Relaxed surfaces of IrLaRb3O6 (C2)

Miller indices refer to the conventional cell with roughly a = 6.0 Å, b = 10.3 Å, c = 6.6 Å, beta = 107.5°. A slab's termination, or an adsorbate's site, needn't be the most stable one. Unless it was free, the lattice is the bulk crystal's, which may come from another functional.

A (241) slab (6 Ir, 6 La, 36 O and 18 Rb atoms, net moment 2.5 μB), relaxed in r2SCAN with the first 26 atoms held:
66
Lattice="8.2419 0 0 0.0403 13.6882 0 0 0 26.2599" pbc="T T F"
O 2.943 13.042 11.278
O 4.95 2.867 11.515
Ir 6.802 3.5 11.466
O 2.301 7.447 11.606
O 0.384 4.222 11.658
Rb 3.467 5.062 11.727
O 6.217 5.361 11.75
La 0.06 6.58 12.065
Rb 4.851 8.072 12.449
O 3.871 11.015 12.742
Rb 6.563 11.279 12.825
O 7.44 8.617 13.036
Ir 3.098 12.763 13.224
O 1.246 12.13 13.273
O 6.799 3.022 13.364
O 4.922 13.485 13.416
Rb 7.965 0.637 13.485
O 2.473 0.936 13.508
La 4.558 2.155 13.823
Rb 1.106 3.647 14.207
O 0.127 6.59 14.499
Rb 2.818 6.855 14.583
O 3.696 4.192 14.794
O 5.744 7.705 15.031
Ir 7.595 8.338 14.982
O 3.095 12.285 15.122
Rb 2.067 13.387 6.898
O 5.771 0.759 7.339
O 1.505 1.976 8.186
O 7.837 13.05 8.249
Rb 7.634 9.687 8.271
Ir 5.966 12.888 8.336
O 4.126 12.568 8.379
Rb 4.133 2.613 8.485
La 7.701 1.925 8.62
O 2.684 6.948 8.635
Rb 5.962 6.46 9.129
O 6.649 3.847 9.539
O 1.824 9.863 9.531
O 6.154 11.489 9.652
O 0.302 7.635 9.913
Ir 2.243 8.104 9.869
O 4.118 8.753 9.997
La 3.917 11.133 10.337
Rb 0.479 12.175 10.631
O 7.549 1.778 10.957
Rb 2.141 1.868 10.963
O 1.114 8.991 15.174
O 6.985 10.087 15.355
Rb 4.099 9.946 15.494
La 0.848 11.609 15.827
O 7.792 13.392 16.08
O 4.887 2.256 16.162
Rb 5.13 13.199 16.407
Ir 4.019 3.972 16.622
O 3.347 5.81 16.946
O 7.622 7.766 16.871
Rb 0.598 5.409 17.085
Rb 7.442 1.985 17.257
La 5.401 7.118 17.303
O 2.63 3.27 17.448
O 5.574 4.481 17.424
O 1.913 11.154 17.69
Rb 1.642 8.578 18.071
O 4.402 8.694 18.23
Rb 3.956 11.028 19.234

A (11-1) slab (6 Ir, 6 La, 36 O and 18 Rb atoms), relaxed in r2SCAN with the first 22 atoms held:
66
Lattice="8.2419 0 0 2.3406 10.5799 0 0 0 28.7141" pbc="T T F"
O 1.203 1.401 12.499
O 6.494 6.691 12.499
O 3.183 3.567 12.773
O 8.474 8.857 12.773
Ir 3.028 1.649 13.203
Ir 8.319 6.939 13.203
Rb 5.772 4.195 13.27
Rb 2.822 9.485 13.27
O 4.879 1.649 13.838
O 8.322 5.084 13.828
O 1.929 6.939 13.838
O 5.371 10.374 13.828
Rb 7.805 2.162 14.651
La 2.321 4.694 14.728
Rb 4.854 7.452 14.651
La 7.612 9.984 14.728
O 2.254 2.266 14.909
O 7.545 7.556 14.909
O 4.406 5.103 15.918
O 9.697 10.393 15.918
Rb 7.156 5.149 16.215
Rb 4.205 10.439 16.215
O 6.968 2.657 7.3
O 4.017 7.946 7.3
Rb 5.343 0.272 7.532
Rb 2.392 5.562 7.532
O 8.151 4.906 8.496
O 5.2 10.196 8.496
Ir 7.828 2.982 8.783
Ir 4.877 8.272 8.782
O 1.42 2.824 8.934
O 6.711 8.114 8.934
O 7.691 1.02 9.342
O 4.74 6.31 9.342
Rb 3.935 3.521 9.963
Rb 9.227 8.811 9.963
La 1.68 0.693 10.163
O 6.763 3.48 10.234
La 6.972 5.983 10.163
O 3.812 8.77 10.234
O 3.623 1.24 11.396
O 8.914 6.53 11.396
Rb 6.245 1.053 11.593
Rb 3.295 6.343 11.593
O 4.949 0.059 17.022
O 1.998 5.349 17.022
O 6.874 2.198 17.234
O 3.924 7.488 17.234
Ir 6.763 0.282 17.75
Rb 1.245 2.858 17.724
Ir 3.812 5.572 17.75
Rb 6.536 8.149 17.724
O 0.35 0.325 18.372
O 5.641 5.615 18.372
O 3.747 3.786 18.513
O 9.038 9.076 18.513
Rb 3.417 1.038 18.989
Rb 8.708 6.328 18.989
La 6.179 3.321 19.14
La 3.229 8.611 19.14
O 6.047 0.95 19.463
O 3.097 6.24 19.463
O 8.086 3.944 19.901
O 5.135 9.234 19.901
Rb 2.316 4.138 20.889
Rb 7.608 9.428 20.889

A (110) slab (6 Ir, 6 La, 36 O and 18 Rb atoms, net moment 0.5 μB), relaxed in r2SCAN with the first 28 atoms held:
66
Lattice="8.2419 0 0 -0.7533 9.5226 0 0 0 30.4499" pbc="T T F"
O 3.696 0.503 12.392
O 7.44 5.264 12.392
O 0.127 2.84 13.004
O 3.871 7.601 13.004
Rb 2.818 3.055 13.179
Rb 6.563 7.816 13.179
O 5.744 3.68 13.91
O 1.246 8.441 13.91
Ir 7.595 4.287 14.097
Ir 3.098 9.048 14.097
O 5.676 0.125 14.542
O 1.178 4.887 14.542
Rb 0.517 0.88 14.917
Rb 4.261 5.642 14.917
O 3.266 1.151 15.049
O 7.011 5.912 15.049
O 7.593 3.142 15.685
O 3.095 7.903 15.685
La 5.352 2.167 15.791
La 0.854 6.928 15.791
Rb 1.9 3.412 16.699
Rb 5.644 8.173 16.699
O 4.49 3.701 17.446
O -0.008 8.463 17.446
O 5.418 1.277 18.058
O 0.921 6.038 18.058
Rb 8.11 1.492 18.233
Rb 3.612 6.253 18.233
O 2.683 5.198 7.572
Rb 1.992 0.372 7.697
O 7.421 0.619 7.708
Rb 5.338 4.413 7.689
Rb 6.799 7.396 8.495
O 4.933 0.49 9.022
O 0.312 5.404 9.035
Ir 2.233 5.887 9.132
Ir 6.857 1.11 9.335
O 1.766 7.662 9.399
O 4.203 6.455 9.452
O 0.578 1.724 9.741
O 6.214 2.828 9.718
Rb 3.441 2.327 10.071
O 2.337 4.752 10.588
O 6.17 9.229 10.561
La 3.837 8.456 10.713
La 0.019 3.78 10.775
Rb 0.512 9.202 11.41
Rb 4.919 5.055 11.654
O 2.816 2.083 18.874
O 6.56 6.845 18.874
Ir 4.652 2.715 19.148
Ir 0.154 7.477 19.147
O 6.438 3.255 19.592
O 1.941 8.017 19.591
Rb 1.22 4.052 20.017
Rb 4.966 8.814 20.019
O 4.037 4.275 20.069
O -0.46 9.036 20.069
La 2.413 0.684 20.706
O 4.632 1.647 20.75
La 6.158 5.445 20.705
O 0.135 6.408 20.749
O 1.212 2.014 21.778
O 4.957 6.774 21.779
Rb 6.993 1.453 22.202
Rb 2.497 6.208 22.202

A (221) slab (10 Ir, 10 La, 60 O and 30 Rb atoms), relaxed in r2SCAN with the first 40 atoms held:
110
Lattice="12.1145 0 0 4.9296 15.1767 0 0 0 26.3832" pbc="T T F"
O 8.063 12.683 11.228
O 14.121 12.683 11.228
O 2.45 0.058 11.592
O 8.508 0.058 11.592
Rb 7.13 9.803 11.961
Rb 13.188 9.803 11.961
La 5.975 13.389 12.265
La 12.033 13.389 12.265
O 6.634 4.356 12.439
O 12.691 4.356 12.439
O 5.671 7.093 12.445
O 11.729 7.093 12.445
Rb 6.008 1.778 12.597
Rb 12.065 1.778 12.597
O 9.881 14.517 12.551
O 15.938 14.517 12.551
Ir 5.012 5.313 12.976
Ir 11.069 5.313 12.976
Rb 3.839 8.904 13.271
Rb 9.896 8.904 13.271
O 5.302 11.305 13.284
O 11.359 11.305 13.284
O 4.096 3.615 13.385
O 10.153 3.615 13.385
O 3.413 6.167 13.75
O 9.47 6.167 13.75
Rb 3.163 0.735 14.118
Rb 9.22 0.735 14.118
La 2.008 4.321 14.422
La 8.065 4.321 14.422
O 7.596 10.465 14.596
O 13.653 10.465 14.596
O 6.634 13.202 14.602
O 12.691 13.202 14.602
O 5.914 5.449 14.708
O 11.971 5.449 14.708
Rb 6.971 7.887 14.754
Rb 13.028 7.887 14.754
Ir 5.975 11.421 15.133
Ir 12.032 11.421 15.133
Rb 3.012 4.872 7.067
Rb 9.059 4.876 7.068
O 8.051 9.505 7.7
O 14.11 9.504 7.7
O 4.4 2.594 7.889
O 10.446 2.597 7.893
La 4.959 0.616 8.271
La 11.009 0.618 8.269
O 3.379 7.14 8.306
O 9.436 7.142 8.305
O 6.861 6.643 8.683
O 12.918 6.643 8.684
Rb 6.813 12.207 8.68
Rb 12.872 12.203 8.68
Ir 7.861 8.184 8.841
Ir 13.919 8.183 8.841
O 8.272 14.399 9.005
O 14.327 14.399 9.005
Rb 6.184 3.986 9.619
Rb 12.239 3.987 9.618
O 6.184 9.108 9.584
O 12.242 9.108 9.583
Rb 3.83 10.945 9.738
Rb 9.886 10.947 9.738
La 4.877 7.22 10.117
La 10.934 7.221 10.117
O 4.581 13.484 10.176
O 10.639 13.486 10.176
O 4.89 0.975 10.399
O 10.948 0.974 10.398
O 2.773 8.49 10.397
O 8.83 8.491 10.396
Rb 2.999 2.859 10.867
Rb 9.057 2.859 10.866
Ir 8.981 14.35 10.879
Ir 15.038 14.349 10.879
O 4.35 5.173 11.124
O 10.407 5.173 11.124
O 1.25 2.148 15.453
O 7.307 2.148 15.453
O 5.088 9.759 15.546
O 11.145 9.759 15.546
Rb 10.869 15.033 15.542
Rb 16.926 15.033 15.542
O 4.441 12.278 16.004
O 10.498 12.278 16.004
La 8.928 10.23 16.506
La 14.986 10.23 16.506
O 2.605 4.082 16.63
O 8.662 4.082 16.63
Rb 4.314 6.335 16.551
Rb 10.371 6.335 16.551
Rb 8.231 13.782 16.687
Rb 14.289 13.782 16.687
O 3.747 1.551 16.902
O 9.805 1.551 16.902
O 6.89 11.531 16.894
O 12.947 11.531 16.894
Ir 2.086 2.171 17.123
Ir 8.144 2.171 17.123
O 8.538 8.221 17.103
O 14.595 8.221 17.103
O 1.481 0.377 17.527
O 7.538 0.377 17.527
Rb 7.513 5.654 18.398
Rb 13.57 5.654 18.398
Rb 5.455 13.158 18.443
Rb 11.513 13.158 18.443
O 1.452 2.835 18.627
O 7.51 2.835 18.627

A (221) slab (10 Ir, 10 La, 60 O and 30 Rb atoms), relaxed in r2SCAN with the first 40 atoms held:
110
Lattice="12.1145 0 0 4.9296 15.1767 0 0 0 26.3832" pbc="T T F"
O 8.063 12.683 11.228
O 14.121 12.683 11.228
O 2.45 0.058 11.592
O 8.508 0.058 11.592
Rb 7.13 9.803 11.961
Rb 13.188 9.803 11.961
La 5.975 13.389 12.265
La 12.033 13.389 12.265
O 6.634 4.356 12.439
O 12.691 4.356 12.439
O 5.671 7.093 12.445
O 11.729 7.093 12.445
Rb 6.008 1.778 12.597
Rb 12.065 1.778 12.597
O 9.881 14.517 12.551
O 15.938 14.517 12.551
Ir 5.012 5.313 12.976
Ir 11.069 5.313 12.976
Rb 3.839 8.904 13.271
Rb 9.896 8.904 13.271
O 5.302 11.305 13.284
O 11.359 11.305 13.284
O 4.096 3.615 13.385
O 10.153 3.615 13.385
O 3.413 6.167 13.75
O 9.47 6.167 13.75
Rb 3.163 0.735 14.118
Rb 9.22 0.735 14.118
La 2.008 4.321 14.422
La 8.065 4.321 14.422
O 7.596 10.465 14.596
O 13.653 10.465 14.596
O 6.634 13.202 14.602
O 12.691 13.202 14.602
O 5.914 5.449 14.708
O 11.971 5.449 14.708
Rb 6.971 7.887 14.754
Rb 13.028 7.887 14.754
Ir 5.975 11.421 15.133
Ir 12.032 11.421 15.133
Rb 2.93 4.924 7.076
Rb 8.985 4.925 7.076
O 8.05 9.524 7.718
O 14.107 9.524 7.718
O 4.295 2.618 7.918
O 10.349 2.618 7.919
La 4.897 0.647 8.255
La 10.952 0.648 8.255
O 3.393 7.164 8.303
O 9.451 7.164 8.303
O 6.869 6.643 8.681
O 12.927 6.643 8.682
Rb 6.815 12.182 8.674
Rb 12.872 12.181 8.674
Ir 7.864 8.19 8.851
Ir 13.921 8.19 8.851
O 8.264 14.39 9.005
O 14.32 14.39 9.005
Rb 6.162 3.987 9.615
Rb 12.219 3.986 9.614
O 6.177 9.12 9.589
O 12.234 9.12 9.589
Rb 3.835 10.935 9.714
Rb 9.892 10.935 9.714
La 4.883 7.227 10.109
La 10.94 7.227 10.109
O 4.571 13.477 10.186
O 10.629 13.477 10.186
O 4.887 0.969 10.393
O 10.944 0.969 10.392
O 2.778 8.492 10.407
O 8.835 8.492 10.406
Rb 2.991 2.869 10.863
Rb 9.048 2.868 10.864
Ir 8.98 14.345 10.878
Ir 15.037 14.345 10.878
O 4.349 5.175 11.129
O 10.407 5.175 11.129
O 1.25 2.148 15.459
O 7.307 2.148 15.459
O 5.089 9.76 15.549
O 11.146 9.76 15.549
Rb 10.87 15.03 15.54
Rb 16.927 15.03 15.54
O 4.441 12.278 16.006
O 10.498 12.278 16.005
Rb 4.312 6.336 16.545
Rb 10.369 6.336 16.545
La 8.928 10.23 16.505
La 14.985 10.23 16.505
O 2.607 4.077 16.635
O 8.664 4.077 16.635
Rb 8.231 13.783 16.687
Rb 14.288 13.783 16.687
O 3.749 1.551 16.909
O 9.806 1.551 16.909
O 6.891 11.532 16.895
O 12.949 11.532 16.895
Ir 2.088 2.171 17.127
Ir 8.145 2.171 17.127
O 8.537 8.222 17.109
O 14.594 8.222 17.109
O 1.479 0.38 17.53
O 7.536 0.38 17.53
Rb 7.511 5.658 18.394
Rb 13.568 5.659 18.394
Rb 5.455 13.152 18.443
Rb 11.512 13.152 18.443
O 1.455 2.835 18.632
O 7.512 2.835 18.632

A (111) slab (6 Ir, 6 La, 36 O and 18 Rb atoms), relaxed in r2SCAN with the first 26 atoms held:
66
Lattice="9.5524 0 0 2.6506 11.8209 0 0 0 25.9953" pbc="T T F"
Rb 2.987 2.509 11.02
Rb 4.312 8.419 11.02
O 5.333 1.342 11.463
O 6.658 7.252 11.463
O 8.14 1.698 12.102
O 9.466 7.609 12.102
Ir 6.474 2.748 12.207
O 4.971 4.023 12.212
Ir 7.8 8.658 12.207
O 6.296 9.934 12.212
Rb 2.275 5.584 12.258
Rb 3.601 11.494 12.258
O 7.461 4.165 13.157
O 8.786 10.076 13.157
Rb 10.074 3.143 13.325
Rb 11.4 9.053 13.325
La 4.538 0.053 13.384
La 5.864 5.963 13.384
O 2.477 1.205 13.893
O 6.016 1.926 13.923
O 3.802 7.115 13.893
O 7.341 7.837 13.923
Rb 8.088 0.379 14.533
Rb 9.413 6.289 14.533
O 2.207 5.122 14.975
O 3.533 11.032 14.975
O 9.78 3.549 8.024
O 11.105 9.459 8.024
O 2.89 4.319 8.057
O 4.215 10.229 8.057
O 8.438 0.223 8.265
O 9.763 6.134 8.265
Ir 1.405 4.873 8.795
Ir 2.73 10.783 8.795
Rb 5.119 5.219 9.193
Rb 6.445 11.129 9.192
La 8.935 2.189 9.512
La 10.26 8.1 9.511
O 1.049 0.529 9.768
O 2.374 6.439 9.768
O 6.898 3.278 10.403
O 0.953 4.048 10.411
O 8.223 9.189 10.403
O 2.278 9.959 10.411
Rb 8.247 5.516 10.631
Rb 9.572 11.426 10.631
O 5.052 5.466 15.645
O 6.377 11.376 15.645
Ir 2.045 0.661 15.738
Rb 7.215 3.35 15.719
Ir 3.37 6.572 15.738
Rb 8.541 9.26 15.719
O 0.543 1.905 15.755
O 1.868 7.815 15.755
O 3.053 2.035 16.656
O 4.378 7.946 16.656
La 1.348 3.979 16.801
La 2.674 9.89 16.801
O 8.942 4.877 16.913
O 10.267 10.787 16.913
Rb 5.535 0.742 17.147
Rb 6.86 6.653 17.147
O 2.902 5.765 17.437
O 4.228 11.675 17.437
Rb 4.625 3.962 17.787
Rb 5.95 9.873 17.787
